Relaxed surfaces of Sn6SiO8 (F-43m)

Miller indices refer to the conventional cell with roughly a = 10.4 Å. A slab's termination, or an adsorbate's site, needn't be the most stable one. Unless it was free, the lattice is the bulk crystal's, which may come from another functional.

A (110) slab (24 O, 3 Si and 18 Sn atoms), relaxed in r2SCAN with the first 19 atoms held:
45
Lattice="7.3236 0 0 0 10.3571 0 0 0 25.1353" pbc="T T F"
Sn 1.896 2.589 10.672
Sn 5.428 2.589 10.672
Sn 1.766 7.768 10.802
Sn 5.558 7.768 10.802
O 0 6.694 11.049
O 3.662 4.225 11.219
Si 3.662 5.179 12.568
Sn 0 5.271 12.568
O 2.313 6.132 12.568
O 5.01 6.132 12.568
O 1.518 8.841 12.568
O 5.805 8.841 12.568
Sn 0 10.265 12.568
O 3.662 4.225 13.916
O 0 6.694 14.086
Sn 1.766 7.768 14.333
Sn 5.558 7.768 14.333
Sn 1.896 2.589 14.464
Sn 5.428 2.589 14.464
Sn 1.775 2.089 7.275
Sn 5.548 2.089 7.275
O 3.662 1.226 7.509
O 0 9.865 7.453
O 2.201 3.536 8.818
O 5.122 3.536 8.818
Si 0 10.345 8.934
Sn 3.662 4.99 9.024
O 1.357 0.984 9.132
O 5.966 0.984 9.132
Sn 3.662 10.294 9.151
O 0 9.351 10.264
O 3.662 1.485 10.545
O 3.662 1.485 14.591
O 0 9.351 14.872
O 1.357 0.984 16.003
O 5.966 0.984 16.003
Sn 3.662 10.294 15.984
Sn 3.662 4.99 16.111
Si 0 10.345 16.201
O 2.201 3.536 16.317
O 5.122 3.536 16.317
O 3.662 1.226 17.626
O 0 9.865 17.682
Sn 1.775 2.089 17.86
Sn 5.548 2.089 17.86

A (331) slab (40 O, 5 Si and 30 Sn atoms), relaxed in r2SCAN with the first 30 atoms held:
75
Lattice="7.3236 0 0 3.6618 15.9614 0 0 0 27.6284" pbc="T T F"
O 2.313 6.809 11.61
O 5.01 6.809 11.61
Si 3.662 5.881 11.829
Sn 7.324 5.97 11.808
Sn 5.428 13.876 11.892
Sn 9.22 13.876 11.892
O 3.662 12.888 12.379
Sn 7.324 0.751 13.038
O 7.324 7.704 12.959
Sn 5.558 8.806 12.954
Sn 9.089 8.806 12.954
O 7.324 10.524 13.111
O 3.662 5.262 13.36
O 5.18 15.326 13.365
O 9.467 15.326 13.365
O 5.975 12.689 13.986
O 8.672 12.689 13.986
Si 7.324 11.761 14.205
Sn 3.662 11.851 14.184
Sn 1.896 3.795 14.268
Sn 5.428 3.795 14.268
O 3.662 2.807 14.756
O 3.662 13.585 15.335
Sn 5.428 14.686 15.33
Sn 9.22 14.686 15.33
Sn 3.662 6.631 15.414
O 7.324 0.443 15.487
O 2.144 5.245 15.741
O 5.18 5.245 15.741
O 7.324 11.142 15.736
Sn 5.288 1.459 7.257
Sn 1.727 1.667 7.563
O 3.527 0.779 8.176
O 10.113 15.958 8.215
Sn 3.861 4.693 8.343
O 2.228 3.456 8.542
O 5.199 3.133 8.669
O 0.99 1.228 9.558
Si 6.992 0.234 9.718
Sn 1.883 7.846 9.67
Sn 5.44 7.863 9.667
O 7.32 7.05 9.96
Sn 3.633 0.198 10.198
O 5.708 0.948 10.473
Sn 1.701 3.182 10.618
O 3.623 4.821 10.571
O 3.703 14.988 10.741
Sn 5.359 3.034 10.812
O 8.79 9.434 10.92
Sn 7.312 10.924 10.855
O 3.434 2.115 10.958
O 5.819 9.441 10.952
O 1.192 2.78 16.032
O 5.874 2.525 16.07
Sn 8.988 9.508 16.314
Sn 3.906 1.666 16.499
Si 7.29 1.747 16.533
Sn 5.415 9.773 16.545
O 7.112 8.598 16.675
O 3.612 3.35 17.648
O 2.143 7.857 17.583
Sn 1.713 4.194 17.651
Sn 7.605 12.2 17.734
Sn 5.32 4.557 17.833
O 7.422 1.496 18.054
O 8.941 10.62 18.095
O 3.872 6.108 18.246
O 5.977 10.993 18.175
Sn 7.417 7.265 18.26
O 4.694 8.629 18.324
Si 3.416 7.602 18.614
O 7.285 8.797 19.712
Sn 5.5 9.878 19.904
O 2.831 8.068 20.043
Sn 9.046 9.836 20.173

A (111) slab (32 O, 4 Si and 24 Sn atoms), relaxed in r2SCAN with the first 18 atoms held:
60
Lattice="7.3236 0 0 0 12.6849 0 0 0 26.2394" pbc="T T F"
Sn 0 2.189 11.415
Sn 1.766 5.248 11.415
Sn 5.558 5.248 11.415
Sn 3.662 8.532 11.415
Sn 1.896 11.59 11.415
Sn 5.428 11.59 11.415
Si 3.662 2.114 11.468
Si 0 8.457 11.468
O 0 4.228 11.833
O 3.662 10.571 11.833
O 3.662 2.114 13.12
O 0 8.457 13.12
Sn 1.896 1.095 14.511
Sn 5.428 1.095 14.511
Sn 3.662 4.153 14.511
Sn 1.766 7.437 14.511
Sn 5.558 7.437 14.511
Sn 0 10.496 14.511
O 0 4.183 7.394
Sn 0 6.074 8.345
Sn 1.651 3.239 8.375
Sn 5.673 3.239 8.375
Sn 3.662 0.115 8.687
Sn 1.782 9.498 8.685
Sn 5.542 9.498 8.685
O 3.662 8.869 9.324
O 2.164 11.447 9.347
O 5.16 11.447 9.347
O 0 2.379 9.382
O 1.558 5.102 9.365
O 5.766 5.102 9.365
O 1.324 9.26 10.849
O 6 9.26 10.849
O 3.662 0.551 10.864
O 2.294 2.857 10.985
O 5.03 2.857 10.985
O 0 6.92 10.955
O 0 6.674 15.301
O 1.506 9.344 15.348
O 5.818 9.344 15.348
O 3.662 0.39 15.403
O 2.127 2.975 15.35
O 5.197 2.975 15.35
O 2.319 7.13 16.729
O 5.005 7.13 16.729
O 3.662 4.798 16.754
O 0 11.133 16.924
Si 0 0.008 17.071
O 1.36 0.804 17.073
O 5.964 0.804 17.073
Sn 1.956 3.345 17.427
Sn 5.368 3.345 17.427
Sn 0 6.349 17.378
Si 3.662 6.368 17.421
Sn 1.845 9.267 17.434
Sn 5.479 9.267 17.434
Sn 3.662 0.158 17.504
O 3.662 2.214 17.83
O 0 8.378 17.793
O 3.662 6.371 18.963

A (210) slab (40 O, 5 Si and 30 Sn atoms), relaxed in r2SCAN with the first 27 atoms held:
75
Lattice="10.3571 0 0 -5.1786 11.5796 0 0 0 26.1022" pbc="T T F"
O -1.516 6.27 11.018
O 9.404 1.037 11.162
O 6.694 0.282 11.413
Sn 7.768 4.673 11.811
O 6.132 6.521 11.772
Sn 0.092 10.422 11.893
Sn 5.087 10.422 11.893
O 0.953 2.742 12.014
Sn 2.589 4.591 11.975
O 1.516 8.981 12.373
O 4.225 8.227 12.625
O 3.663 2.994 12.769
Sn 7.768 1.076 13.01
Sn 2.589 1.24 13.092
Si 5.179 6.948 13.051
O 3.663 10.902 13.333
O 4.225 5.669 13.478
O 1.516 4.914 13.729
Sn 2.589 9.305 14.127
O 0.953 11.153 14.088
Sn 0.092 3.474 14.209
Sn 5.087 3.474 14.209
O 6.132 7.374 14.33
Sn -2.589 9.223 14.291
O 1.516 2.034 14.689
O 4.225 1.279 14.941
O -1.516 7.626 15.085
Sn -2.128 7.23 7.198
O 2.636 1.101 7.38
O -0.357 8.322 7.436
Sn 4.74 1.015 7.863
O -1.234 5.591 8.178
Sn 2.414 2.947 8.463
Sn 8.181 3.742 8.513
O -0.885 10.678 8.593
Si -0.046 9.271 8.697
O -3.261 7.509 9.073
O 1.473 9.65 9.168
Sn -2.989 11.566 9.163
O 0.869 1.929 9.451
O 3.63 1.596 9.602
Sn 5.556 6.178 9.615
Sn 2.624 11.556 9.599
Sn 0.079 6.124 9.73
O 6.819 4.549 9.893
O -0.534 8.353 9.975
O -0.986 3.591 10.331
O 3.712 9.986 10.441
Sn 2.622 8.235 10.693
Si -0.028 2.319 10.763
Sn -2.44 8.155 10.907
Sn -2.522 5.788 15.239
Sn 2.602 5.709 15.334
Si -0.043 11.573 15.332
O 3.676 3.949 15.667
O -1.045 10.363 15.799
O -3.637 9.451 16.136
O 1.039 4.257 16.289
Sn 5.295 7.936 16.309
Sn 2.525 2.4 16.475
O 6.082 0.393 16.637
Sn 0.071 7.806 16.707
O -1.128 5.731 16.946
O 6.665 6.517 16.888
O 7.444 3.323 17.043
Sn 9.117 2.223 17.381
Si 0.224 4.929 17.58
Sn -2.311 10.203 17.56
Sn 2.447 10.997 17.642
Sn 5.99 2.354 18.005
O -1.517 8.312 17.998
O 0.983 6.21 18.135
O -0.335 3.705 18.477
Sn -2.438 6.471 18.549
O 7.646 1.172 18.686
